Relaxed structures from a DFT study of interstitial H near the interface of HfO2/SiO2 on Si(110)

They can include metastable forms and reference structures, such as a clean host or a free molecule. Learned potentials proposed many of the starting structures, and made any amorphous part.

A periodic cell (H5Hf34O130Si122, charge -1), relaxed in r2SCAN:
291
Lattice="10.8885 0 0 0 11.549 0 -0.6497 0.8591 35.8661" pbc="T T T"
Si 6.628 3.809 0.066
Si 2.35 5.848 0.19
Si 7.915 5.898 0.169
Si 6.672 7.926 0.23
Si 2.534 9.843 0.238
Si 1.14 7.902 0.326
Si 7.875 9.991 0.33
Si 8.046 1.999 0.449
Si 1.259 0.24 0.507
Si 6.448 0.32 0.494
Si 2.542 2.216 0.563
Si 1.013 3.959 0.569
Si 5.303 3.992 2.127
Si 3.892 5.912 2.069
Si 9.228 5.943 2.214
Si 5.268 7.863 2.162
Si 3.859 9.763 2.218
Si 10.653 7.873 2.264
Si 9.307 9.836 2.252
Si 5.144 0.174 2.394
Si 10.757 0.162 2.398
Si 9.379 2.065 2.366
Si 3.87 2.136 2.457
Si 10.598 4.046 2.456
Si 6.6 4.034 4.122
Si 2.549 5.951 4.098
Si 6.576 7.87 4.144
Si 6.597 0.158 4.235
Si 7.943 2.09 4.222
Si 7.944 5.962 4.177
Si 1.136 7.851 4.185
Si 2.516 9.76 4.179
Si 7.959 9.786 4.193
Si 1.197 0.157 4.287
Si 2.488 2.128 4.323
Si 1.149 4.063 4.298
Si 5.236 0.174 6.144
Si 10.676 0.167 6.145
Si 5.253 4.035 6.075
Si 3.876 5.951 6.076
Si 9.307 5.961 6.113
Si 5.237 7.871 6.081
Si 10.697 7.864 6.135
Si 3.885 9.788 6.114
Si 9.317 9.783 6.134
Si 3.894 2.116 6.184
Si 9.322 2.108 6.152
Si 10.677 4.047 6.215
Si 6.597 4.033 8.022
Si 7.948 5.966 8.028
Si 1.189 7.88 8.05
Si 6.567 7.871 8.019
Si 1.185 11.726 8.018
Si 2.537 2.114 8.095
Si 7.962 2.112 8.087
Si 1.171 4.034 8.136
Si 2.547 5.944 8.057
Si 2.543 9.804 8.059
Si 7.937 9.788 8.058
Si 6.591 11.733 8.063
Si 9.374 5.983 9.899
Si 10.662 11.717 9.862
Si 3.861 2.125 10.038
Si 9.366 2.112 10.003
Si 5.279 4.015 9.984
Si 3.883 5.918 10.026
Si -0.172 7.902 9.963
Si 5.215 7.873 9.95
Si 3.875 9.814 10.028
Si 9.316 9.802 9.971
Si 5.238 11.74 9.987
Si 10.691 4.061 10.068
Si 1.089 11.725 11.748
Si 6.822 4.013 11.796
Si 8.061 5.988 11.803
Si 6.673 7.868 11.78
Si 2.336 2.161 11.866
Si 1.211 7.858 11.874
Si 8.006 9.814 11.944
Si 6.641 11.761 11.867
Si 8.083 2.051 11.981
Si 2.519 5.933 11.99
Si 2.487 9.835 11.97
Si 0.997 4.065 12.127
Si 5.341 4.09 13.525
Si 5.122 0.429 13.619
Si 3.799 2.333 13.614
Si 5.361 8.003 13.683
Si 4.067 9.914 13.745
Si -0.151 11.715 13.707
Si 4.045 6.001 13.807
Si 9.257 6 13.813
Si -0.094 7.786 13.792
Si 9.47 9.69 13.843
Si 9.204 1.902 14.115
Si 10.425 3.996 14.158
O 1.22 11.865 14.675
H 5.823 0.677 14.882
H 8.262 6.216 14.902
O 6.339 8.346 14.962
O 3.267 2.775 15.152
O 5.616 3.946 15.196
O 0.826 7.821 15.194
O 3.488 5.47 15.304
O 8.744 9.339 15.293
O 8.224 1.481 15.405
O 3.835 9.697 15.378
O 0.249 4.238 15.661
Si 4.096 4.027 15.854
Si 7.262 9.233 15.941
O 6.838 10.793 16.133
Si 1.247 11.553 16.249
O 0.417 10.172 16.406
Si 7.612 0.59 16.64
Si 0.91 8.639 16.579
Si 3.436 9.918 16.906
O 2.695 11.364 16.931
O 0.514 1.179 17.02
Si -0.122 4.521 17.199
O 2.402 8.694 17.212
O 4.058 3.926 17.446
O 9.413 5.41 17.357
O 7.184 8.488 17.357
O 6.534 1.427 17.541
O 8.797 11.667 17.646
O -0.066 8.034 17.687
O 1.072 5.28 17.993
O 10.429 3.193 18.052
O 4.529 9.935 18.1
Si 0.496 1.955 18.414
Si 8.655 5.779 18.715
O 7.065 5.904 18.651
O 1.956 2.342 19.019
Si 6.53 1.826 19.122
O 8.993 7.352 19.184
Hf 6.869 7.961 19.199
Si 10.492 8.026 19.249
O 7.324 3.194 19.341
Hf 3.675 3.741 19.367
Hf 9.143 11.162 19.507
Si 1.27 5.567 19.6
O -0.087 1.038 19.652
O 4.793 7.932 19.679
Si 4.244 9.509 19.663
O 5.025 2.08 19.768
O 2.856 5.601 19.834
O 7.737 9.652 19.878
O 7.286 0.644 19.985
O 0.607 7.008 19.993
O 10.402 9.47 19.975
O 9.02 5.007 20.093
O 2.751 9.834 20.136
O 0.601 4.389 20.479
O 5.045 4.812 20.514
Hf 7.021 4.576 20.735
O 5.256 10.159 20.742
O 6.732 6.745 21.023
Hf 1.636 1.498 21.092
O 3.022 2.989 21.156
Hf 4.523 6.673 21.441
O 9.058 11.32 21.545
Hf 6.936 10.793 21.619
O 3.204 12.06 21.794
Hf 10.128 4.694 21.93
Hf 4.617 2.134 22.005
O 3.117 7.999 22.019
O 0.749 11.231 22.004
O 6.42 3.086 22.064
O 9.58 7.473 22.097
Hf 10.022 9.467 22.245
Hf 2.521 10.029 22.154
O 8.105 5.05 22.537
O 7.823 9.232 22.59
O 5.687 12.035 22.639
O 9.49 2.905 22.685
O 3.431 5.607 22.808
Hf 7.768 7.153 22.822
O 1.059 2.189 22.853
O 0.558 5.577 22.993
O 0.977 8.815 22.957
O 5.639 7.445 23.109
Hf 10.179 0.911 23.261
Hf 1.815 7.012 23.464
O 3.792 2.922 23.741
Hf 7.619 2.95 23.754
O 3.825 10.058 23.763
O 8.277 1.023 23.908
O 9.817 10.519 23.907
O 6.012 4.73 24.448
Hf 4.046 4.872 24.553
Hf 4.923 8.537 24.64
O 6.337 10.163 24.637
Hf 5.013 11.716 24.608
O 6.089 1.916 24.794
Hf 1.955 2.32 24.778
O 8.379 6.761 24.754
O 3.373 7.174 24.828
O 0.236 1.174 25.034
O 3.177 0.797 25.288
O 2.116 4.309 25.289
O 0.729 6.838 25.358
Hf 8.315 10.57 25.451
O 8.003 3.564 25.643
Hf 7.189 5.488 26.02
O 5.91 7.135 26.007
O 9.744 9.237 26.015
Hf 9.843 7.359 26.129
O 8.934 12.065 26.503
O 3.928 5.473 26.642
O 4.56 9.298 26.616
Hf 6.489 2.38 26.748
O 5.333 11.857 26.657
Hf 1.785 5.716 26.828
O 1.648 2.082 26.918
O 7.404 9.877 27.107
Hf -0.046 12.103 27.082
O 4.443 2.616 27.162
O 8.622 6.168 27.337
O 6.279 4.318 27.401
O 1.797 10.883 27.421
Hf 3.321 0.847 27.472
Hf 4.504 7.397 27.474
O 0.185 4.684 27.579
O 2.494 7.594 27.602
O -0.059 7.42 27.978
Hf 5.765 10.262 27.976
Hf 1.163 9.07 28.277
Hf 4.445 4.224 28.411
O 6.882 1.697 28.523
O -0.37 1.781 28.522
O 2.5 4.608 28.486
O -0.473 10.464 28.459
Hf 1.095 3.078 28.737
Hf 9.815 5.684 28.988
O 4.942 6.105 29.022
O 5.373 8.552 28.968
O 4.375 11.536 29.051
O 2.706 1.907 29.312
O 8.065 11.321 29.636
O 8.311 4.628 29.73
Si 9.522 10.643 29.814
Si 7.355 1.194 29.972
O 1.748 8.956 30.086
O 4.859 3.363 30.22
O 0.249 4.363 30.16
O 9.186 9.171 30.283
O 8.398 2.211 30.642
O 9.782 6.765 30.642
Hf 4.167 1.248 30.711
Hf 5.369 7.218 30.662
O 6.092 0.935 30.934
O -0.443 11.458 30.851
O 7.245 7.518 31.037
Si 8.224 3.761 31.087
Si 8.8 7.909 31.191
O 3.992 8.384 31.395
Si 2.396 8.466 31.51
O 0.441 2.295 31.628
Si 0.098 3.885 31.725
Si 5.261 4.045 31.7
O 4.85 5.586 31.715
O 6.857 3.947 31.904
O 1.803 7.007 31.895
Si -0.197 0.868 32.117
O 9.441 4.096 32.127
O 3.336 11.64 32.054
O 4.436 2.934 32.574
O 1.145 4.631 32.7
O 9.017 8.362 32.728
O 1.966 9.472 32.681
O 9.292 1.044 32.904
Si 2.312 10.994 33.133
O 0.894 11.762 33.088
Si 1.288 6.188 33.184
O -0.2 6.604 33.631
H 2.964 1.834 33.828
Si 9.563 7.665 34.061
Si 4.069 2.757 34.277
Si 8.957 1.091 34.48
O 2.244 6.445 34.483
O 5.192 4.126 34.604
O 2.761 10.847 34.697
O 8.378 6.868 34.818
O 8.133 2.428 34.88
H 5.088 8.824 34.929
O 8.172 11.275 34.894
O 4.958 1.538 35.001
O 10.227 8.808 34.994
O -0.507 1.215 35.195
O 2.965 3.523 35.291
H -0.561 4.614 35.282

A periodic cell (H5Hf34O130Si122, charge -1), relaxed in r2SCAN:
291
Lattice="10.8885 0 0 0 11.549 0 -0.6497 0.8591 35.8661" pbc="T T T"
Si 2.414 5.956 0.23
Si 6.782 7.973 0.231
Si 6.788 3.997 0.334
Si 8.119 5.995 0.251
Si 2.543 9.906 0.253
Si 7.924 10.066 0.319
Si 1.168 7.963 0.356
Si 6.516 0.41 0.509
Si 8.126 2.08 0.507
Si 2.592 2.204 0.478
Si 1.126 4.016 0.542
Si 1.252 0.284 0.553
Si 3.936 6.009 2.122
Si 5.35 7.931 2.166
Si 3.919 9.829 2.21
Si 5.372 4.114 2.267
Si 9.358 6.013 2.293
Si 10.714 7.972 2.304
Si 9.327 9.904 2.276
Si 5.202 0.242 2.396
Si 10.778 0.213 2.443
Si 9.454 2.144 2.419
Si 3.954 2.22 2.375
Si 10.725 4.095 2.458
Si 2.611 6.029 4.143
Si 6.673 4.107 4.226
Si 8.021 6.031 4.219
Si 1.201 7.933 4.217
Si 6.636 7.932 4.162
Si 2.593 9.827 4.191
Si 8.002 9.853 4.221
Si 1.268 0.22 4.295
Si 6.648 0.227 4.25
Si 2.565 2.194 4.269
Si 8 2.156 4.26
Si 1.229 4.125 4.32
Si 5.298 4.098 6.138
Si 3.926 6.016 6.118
Si 9.375 6.022 6.148
Si 5.295 7.927 6.1
Si 3.947 9.848 6.132
Si 5.29 0.235 6.159
Si 10.743 0.226 6.158
Si 3.945 2.171 6.165
Si 9.384 2.162 6.181
Si 10.739 4.101 6.229
Si 10.756 7.931 6.16
Si 9.374 9.848 6.151
Si 1.238 0.225 8.037
Si 6.622 7.923 8.035
Si 6.643 0.236 8.079
Si 2.585 2.163 8.083
Si 8.014 2.161 8.111
Si 6.65 4.083 8.068
Si 2.592 5.997 8.086
Si 8.002 6.017 8.053
Si 1.239 7.936 8.077
Si 7.989 9.842 8.074
Si 2.598 9.854 8.075
Si 1.22 4.083 8.153
Si 9.421 6.028 9.923
Si 10.707 11.757 9.877
Si 3.904 2.166 10.033
Si 9.413 2.151 10.025
Si 5.322 4.056 10.016
Si 3.928 5.96 10.048
Si -0.128 7.95 9.984
Si 5.259 7.915 9.961
Si 9.358 9.846 9.991
Si 3.921 9.856 10.046
Si 5.282 11.782 9.999
Si -0.155 4.103 10.081
Si 6.864 4.046 11.825
Si 8.097 6.024 11.819
Si 6.707 7.903 11.794
Si 1.127 11.756 11.765
Si 2.369 2.195 11.855
Si 1.253 7.898 11.893
Si 6.68 11.797 11.882
Si 8.123 2.082 11.998
Si 2.551 5.967 12
Si 8.042 9.846 11.961
Si 2.534 9.873 11.991
Si 1.032 4.096 12.139
Si 5.372 4.122 13.543
Si 5.158 0.471 13.632
Si 3.828 2.367 13.601
Si 5.385 8.026 13.692
Si -0.122 11.723 13.72
Si 4.067 6.03 13.813
Si 9.292 6.017 13.824
Si -0.058 7.8 13.804
Si 4.11 9.953 13.774
Si 9.498 9.7 13.863
Si 9.232 1.911 14.133
Si 10.45 4.007 14.164
O 1.25 11.845 14.689
H 5.848 0.771 14.89
H 8.303 6.238 14.916
O 6.367 8.325 14.976
O 3.272 2.804 15.13
O 5.623 3.971 15.216
O 0.863 7.813 15.204
O 3.498 5.499 15.304
O 8.764 9.34 15.307
O 8.243 1.49 15.417
O 3.872 9.742 15.405
O 0.265 4.24 15.67
Si 4.093 4.05 15.851
Si 7.277 9.235 15.946
O 6.835 10.796 16.089
Si 1.245 11.536 16.264
O 0.427 10.148 16.419
Si 7.601 0.585 16.628
Si 0.937 8.621 16.595
Si 3.452 9.935 16.931
O 0.47 1.154 17.004
O 2.683 11.366 16.971
Si -0.141 4.505 17.202
O 2.433 8.691 17.215
O 9.393 5.393 17.345
O 4.029 3.933 17.439
O 7.187 8.516 17.373
O 6.513 1.406 17.532
O 8.765 11.634 17.644
O -0.035 8.001 17.697
O 10.386 3.17 18.034
O 1.048 5.251 18.014
O 4.541 9.953 18.13
Si 0.443 1.927 18.4
O 7.035 5.886 18.628
Si 8.625 5.757 18.701
O 1.906 2.309 18.999
Si 6.489 1.79 19.118
O 8.971 7.33 19.159
Hf 6.836 7.934 19.198
Si 10.471 7.994 19.248
O 7.294 3.151 19.347
Hf 3.628 3.713 19.351
Hf 9.089 11.115 19.504
O -0.144 1.009 19.637
Si 1.23 5.535 19.623
O 4.977 2.054 19.743
O 4.758 7.909 19.662
Si 4.228 9.491 19.679
O 2.816 5.577 19.855
O 7.699 9.606 19.926
O 7.228 0.597 19.984
O 0.565 6.973 20.016
O 10.368 9.439 19.969
O 8.979 4.981 20.078
O 2.725 9.811 20.121
O 0.554 4.348 20.48
O 5.002 4.778 20.49
Hf 6.977 4.547 20.721
O 5.225 10.107 20.79
O 6.688 6.718 21.007
Hf 1.583 1.462 21.065
O 2.963 2.961 21.132
Hf 4.461 6.635 21.419
O 9.021 11.281 21.535
Hf 6.901 10.774 21.663
O 3.147 12.032 21.789
Hf 10.066 4.641 21.924
Hf 4.553 2.117 21.987
O 3.059 7.958 22.002
O 0.7 11.198 21.977
O 6.357 3.061 22.053
O 9.517 7.439 22.085
Hf 2.457 9.992 22.133
Hf 9.975 9.424 22.239
O 8.047 5.018 22.512
O 5.612 12.024 22.62
O 9.403 2.866 22.693
O 7.798 9.215 22.657
O 0.975 2.17 22.805
O 3.37 5.564 22.785
Hf 7.712 7.109 22.82
O 0.922 8.77 22.937
O 0.488 5.532 22.985
O 5.583 7.39 23.094
Hf 10.108 0.876 23.214
Hf 1.75 6.965 23.452
O 3.725 2.886 23.724
O 8.165 0.929 23.81
Hf 7.533 2.881 23.752
O 3.728 10.003 23.753
O 9.815 10.5 23.895
O 5.941 4.645 24.435
Hf 3.978 4.837 24.537
Hf 4.848 8.482 24.623
O 6.228 10.125 24.571
Hf 4.89 11.667 24.555
Hf 1.853 2.303 24.743
O 8.302 6.646 24.737
O 6.015 1.845 24.809
O 3.307 7.105 24.816
O 0.126 1.183 24.994
O 3.054 0.765 25.225
O 2.048 4.279 25.26
O 0.664 6.788 25.342
Hf 8.226 10.503 25.346
O 7.923 3.477 25.641
O 9.614 9.137 25.934
Hf 7.099 5.399 26.016
O 5.829 7.056 25.979
Hf 9.761 7.273 26.107
O 8.836 11.994 26.412
O 3.865 5.396 26.645
O 4.485 9.227 26.577
O 5.164 11.769 26.593
Hf 6.399 2.271 26.753
Hf 1.7 5.652 26.822
O 1.554 2.039 26.877
O 7.317 9.838 27.014
Hf -0.162 12.056 27.022
O 4.378 2.523 27.234
O 8.513 6.109 27.315
O 1.672 10.812 27.329
Hf 3.18 0.764 27.4
O 6.216 4.201 27.42
O 0.098 4.627 27.534
Hf 4.427 7.343 27.453
O 2.413 7.524 27.595
Hf 5.707 10.233 27.916
O -0.157 7.361 27.961
Hf 1.071 9.016 28.246
O 6.779 1.307 28.428
O -0.502 1.748 28.439
Hf 4.364 4.188 28.418
O 10.322 10.425 28.429
O 2.415 4.511 28.465
Hf 0.981 3.007 28.736
O 5.337 8.514 28.905
Hf 9.693 5.596 28.957
O 4.893 6.065 29.005
O 4.214 11.401 28.991
O 2.556 1.774 29.253
O 8.187 4.469 29.633
O 7.988 11.078 29.744
Si 9.518 10.55 29.843
Si 7.274 0.978 29.93
O 1.74 9.029 30.022
O 0.146 4.353 30.098
O 4.626 3.262 30.291
O 9.434 9.069 30.385
O 8.326 2.039 30.497
Hf 4.056 1.12 30.563
O 9.575 6.603 30.618
Hf 5.372 7.25 30.621
O -0.487 11.461 30.829
O 5.98 0.831 30.872
Si 8.133 3.58 30.977
O 7.205 7.747 31.055
Si 8.804 7.858 31.24
O 3.923 8.314 31.348
O 0.39 2.289 31.468
Si 2.32 8.469 31.462
O 5.07 5.564 31.635
Si -0.008 3.88 31.676
Si 5.21 3.986 31.684
O 6.773 3.65 31.825
O 1.58 7.11 31.836
O 9.308 3.959 32.025
Si -0.229 0.901 32.062
O 3.294 11.804 32.128
O 1.997 9.544 32.62
O 0.938 4.576 32.711
O 4.408 3.113 32.808
H 2.989 5.481 32.821
O 9.108 8.156 32.787
O 9.294 1.141 32.899
Si 1.663 6.066 33.15
Si 2.264 11.042 33.119
O 0.856 11.824 33.065
O 0.114 6.569 33.808
Si 9.797 7.543 34.103
Si 4.357 3.106 34.436
Si 8.996 1.192 34.481
O 2.424 6.64 34.616
O 2.723 10.966 34.686
O 8.17 2.527 34.911
O 2.824 3.126 34.942
O 5.154 4.44 34.928
O 8.601 6.785 34.935
H 5.212 8.81 34.921
O 8.219 11.372 34.896
O 5.036 1.733 35.002
O -0.595 8.824 34.999
O -0.471 1.303 35.204
H -0.506 4.63 35.321

A periodic cell (H5Hf34O130Si122, charge -1), relaxed in r2SCAN:
291
Lattice="10.8885 0 0 0 11.549 0 -0.6497 0.8591 35.8661" pbc="T T T"
Si 2.342 5.88 0.162
Si 7.978 6.016 0.23
Si 2.495 9.9 0.199
Si 6.716 3.972 0.331
Si 1.129 7.945 0.295
Si 6.635 7.967 0.277
Si 2.523 2.15 0.441
Si 7.812 10.021 0.416
Si 1.158 0.243 0.522
Si 8.035 2.046 0.524
Si 1.05 3.962 0.517
Si 6.424 0.383 0.55
Si 3.862 5.969 2.083
Si 9.291 5.987 2.241
Si 5.234 7.913 2.192
Si 3.82 9.813 2.201
Si 5.304 4.082 2.261
Si 10.681 7.925 2.273
Si 9.272 9.85 2.306
Si 5.107 0.217 2.418
Si 10.711 0.174 2.433
Si 9.386 2.105 2.411
Si 3.868 2.196 2.36
Si 10.647 4.062 2.433
Si 2.54 5.989 4.117
Si 6.587 0.193 4.246
Si 6.612 4.079 4.216
Si 7.964 6.002 4.187
Si 1.139 7.896 4.204
Si 6.564 7.896 4.161
Si 2.516 9.8 4.187
Si 7.94 9.811 4.237
Si 1.197 0.192 4.288
Si 7.937 2.125 4.253
Si 2.492 2.168 4.26
Si 1.153 4.094 4.301
Si 3.889 2.141 6.15
Si 5.245 4.067 6.13
Si 3.868 5.981 6.095
Si 9.312 5.992 6.127
Si 5.236 7.893 6.099
Si 10.697 7.897 6.149
Si 3.89 9.816 6.118
Si 5.235 0.203 6.156
Si 10.68 0.198 6.153
Si 9.322 2.132 6.174
Si 10.676 4.072 6.217
Si 9.315 9.815 6.159
Si 1.188 0.195 8.025
Si 7.951 5.986 8.04
Si 6.57 7.891 8.03
Si 6.591 0.206 8.076
Si 2.537 2.133 8.074
Si 7.962 2.132 8.106
Si 1.17 4.051 8.137
Si 6.599 4.053 8.057
Si 2.542 5.965 8.072
Si 1.19 7.904 8.061
Si 2.548 9.824 8.063
Si 7.936 9.811 8.078
Si 9.38 5.995 9.906
Si 10.664 11.729 9.868
Si 3.86 2.139 10.026
Si 9.37 2.122 10.015
Si 5.28 4.027 10.007
Si 3.885 5.931 10.036
Si -0.173 7.918 9.97
Si 5.217 7.885 9.957
Si 3.879 9.826 10.033
Si 9.316 9.818 9.988
Si 5.238 11.754 9.998
Si 10.695 4.071 10.072
Si 1.094 11.73 11.75
Si 6.831 4.017 11.809
Si 8.067 5.993 11.808
Si 6.68 7.873 11.78
Si 2.339 2.167 11.856
Si 1.215 7.864 11.873
Si 6.639 11.769 11.881
Si 8.089 2.053 11.991
Si 2.521 5.939 11.995
Si 2.491 9.84 11.971
Si 8.006 9.822 11.957
Si 1 4.07 12.13
Si 5.344 4.092 13.528
Si 5.118 0.429 13.635
Si 3.802 2.336 13.608
Si 5.367 8.001 13.68
Si 4.071 9.909 13.748
Si -0.138 11.707 13.712
Si 4.048 6.004 13.811
Si 9.262 5.996 13.817
Si -0.091 7.782 13.788
Si 9.476 9.685 13.852
Si 9.216 1.894 14.12
Si 10.43 3.991 14.163
O 1.242 11.844 14.664
H 5.813 0.678 14.901
H 8.266 6.216 14.903
O 6.355 8.339 14.946
O 3.261 2.782 15.135
O 5.614 3.943 15.193
O 0.838 7.81 15.178
O 3.492 5.471 15.303
O 8.758 9.314 15.297
O 8.229 1.465 15.392
O 3.833 9.661 15.37
O 0.263 4.226 15.652
Si 4.094 4.025 15.857
Si 7.273 9.21 15.948
O 6.854 10.774 16.118
Si 1.268 11.534 16.243
O 0.431 10.156 16.391
Si 7.632 0.567 16.636
Si 0.911 8.619 16.571
Si 3.443 9.881 16.905
O 2.715 11.333 16.923
O 0.543 1.17 17
Si -0.104 4.501 17.198
O 2.401 8.663 17.204
O 9.427 5.383 17.347
O 7.184 8.451 17.348
O 4.061 3.909 17.441
O 6.552 1.403 17.527
O 8.828 11.645 17.621
O -0.075 8.014 17.664
O 10.452 3.167 18.042
O 1.094 5.263 17.976
O 4.54 9.878 18.089
Si 0.524 1.933 18.405
O 7.078 5.88 18.635
Si 8.667 5.751 18.708
O 1.982 2.315 19.006
Si 6.555 1.801 19.112
O 9.008 7.323 19.177
Hf 6.877 7.926 19.204
Si 10.504 7.998 19.234
O 7.343 3.173 19.318
Hf 3.698 3.712 19.373
Hf 9.176 11.132 19.49
O -0.054 0.999 19.631
Si 1.295 5.545 19.587
O 4.802 7.865 19.669
Si 4.259 9.441 19.654
O 5.051 2.048 19.754
O 2.877 5.563 19.829
O 7.769 9.628 19.828
O 7.319 0.616 19.96
O 0.636 6.989 19.964
O 10.428 9.44 19.96
O 9.037 4.98 20.082
O 2.775 9.78 20.135
O 0.616 4.373 20.46
O 5.066 4.772 20.524
Hf 7.046 4.541 20.731
O 5.299 10.087 20.705
O 6.758 6.708 21.017
Hf 1.671 1.44 21.08
O 3.047 2.943 21.145
Hf 4.553 6.626 21.478
O 9.087 11.282 21.523
Hf 6.973 10.739 21.578
O 3.242 12.01 21.776
Hf 10.16 4.689 21.924
Hf 4.649 2.097 21.996
O 6.458 3.044 22.044
O 3.133 7.94 22.015
O 0.781 11.172 21.991
O 9.624 7.414 22.097
Hf 10.06 9.422 22.241
Hf 2.554 9.975 22.158
O 8.131 5.015 22.537
O 7.855 9.176 22.524
O 5.731 11.986 22.584
O 9.534 2.883 22.654
O 1.086 2.134 22.829
Hf 7.8 7.119 22.821
O 3.491 5.566 22.864
O 0.61 5.532 22.993
O 1.012 8.772 22.971
O 5.676 7.41 23.114
Hf 10.211 0.873 23.246
Hf 1.859 6.968 23.495
O 3.815 2.872 23.717
Hf 7.672 2.937 23.727
O 3.898 10 23.727
O 8.341 1.01 23.923
O 9.812 10.471 23.89
O 6.054 4.692 24.447
Hf 5.084 11.664 24.546
Hf 4.085 4.755 24.599
O 6.406 10.13 24.626
O 6.155 1.861 24.711
Hf 4.965 8.488 24.664
Hf 1.962 2.281 24.764
O 8.392 6.778 24.76
O 3.395 7.186 24.861
O 0.241 1.134 25.02
O 3.201 0.714 25.16
O 2.103 4.279 25.274
O 0.725 6.816 25.369
Hf 8.362 10.596 25.495
O 8.036 3.542 25.625
Hf 7.215 5.464 26.033
O 5.926 7.09 26.029
Hf 9.855 7.374 26.139
O 9.797 9.267 26.057
O 3.923 5.424 26.644
O 4.577 9.257 26.623
O 5.379 11.834 26.617
O 8.944 12.106 26.566
Hf 6.509 2.378 26.666
O 4.484 2.709 26.742
Hf 1.778 5.678 26.837
O 1.677 2.028 26.859
O 7.409 9.866 27.108
Hf 0.002 12.131 27.12
Hf 3.383 0.795 27.279
O 8.663 6.134 27.327
O 6.3 4.306 27.397
O 1.776 10.877 27.389
Hf 4.494 7.315 27.485
O 2.487 7.584 27.62
O 0.227 4.67 27.661
O -0.072 7.425 27.987
Hf 5.756 10.208 27.982
Hf 1.136 9.071 28.266
Hf 4.426 4.054 28.351
O 2.536 4.675 28.527
O -0.511 10.476 28.5
O -0.167 1.75 28.637
O 6.62 1.83 28.564
O 3.207 2.143 28.805
Hf 1.283 3.075 28.89
O 5.425 8.472 28.948
Hf 9.826 5.659 29.006
O 4.918 5.996 29.022
O 4.249 11.425 28.99
O 7.943 11.441 29.529
O 8.253 4.695 29.754
Si 9.37 10.683 29.771
Si 7.179 1.27 29.969
O 1.688 8.986 30.096
O 0.179 4.301 30.219
O 8.895 9.237 30.235
O 4.761 3.374 30.328
Hf 4.002 1.271 30.538
O 9.78 6.861 30.591
Hf 5.343 7.152 30.629
O 8.231 2.269 30.668
H 2.119 2.52 30.654
O 5.922 0.956 30.933
O 10.246 11.468 30.873
Si 8.125 3.833 31.108
O 7.206 7.416 31.12
Si 8.73 7.934 31.158
O 3.974 8.371 31.307
Si 2.389 8.467 31.478
Si 5.164 4.098 31.743
Si -0.01 3.876 31.791
O 4.728 5.626 31.788
O 0.179 2.288 31.928
O 6.764 4.034 31.949
O 1.78 7.018 31.889
O 3.154 11.803 32.042
Si -0.397 0.812 32.179
O 9.329 4.191 32.151
O 1.05 4.653 32.742
O 9.022 8.421 32.686
O 2.035 9.461 32.694
O 4.413 3.097 32.816
O 9.075 0.935 32.956
Si 2.201 11.022 33.08
O 0.702 11.623 33.098
Si 1.257 6.206 33.17
O -0.201 6.682 33.668
Si 9.546 7.743 34.031
Si 4.305 3.054 34.432
Si 8.857 1.104 34.527
O 2.242 6.436 34.471
O 2.69 11.005 34.657
O 8.354 6.963 34.813
O 8.039 2.454 34.925
O 2.759 3.069 34.912
O 4.975 1.69 35.024
O 5.054 4.409 34.956
H 5.082 8.83 34.953
O 10.196 8.879 34.993
O 8.127 11.287 35.011
O -0.584 1.291 35.195
H -0.569 4.654 35.263
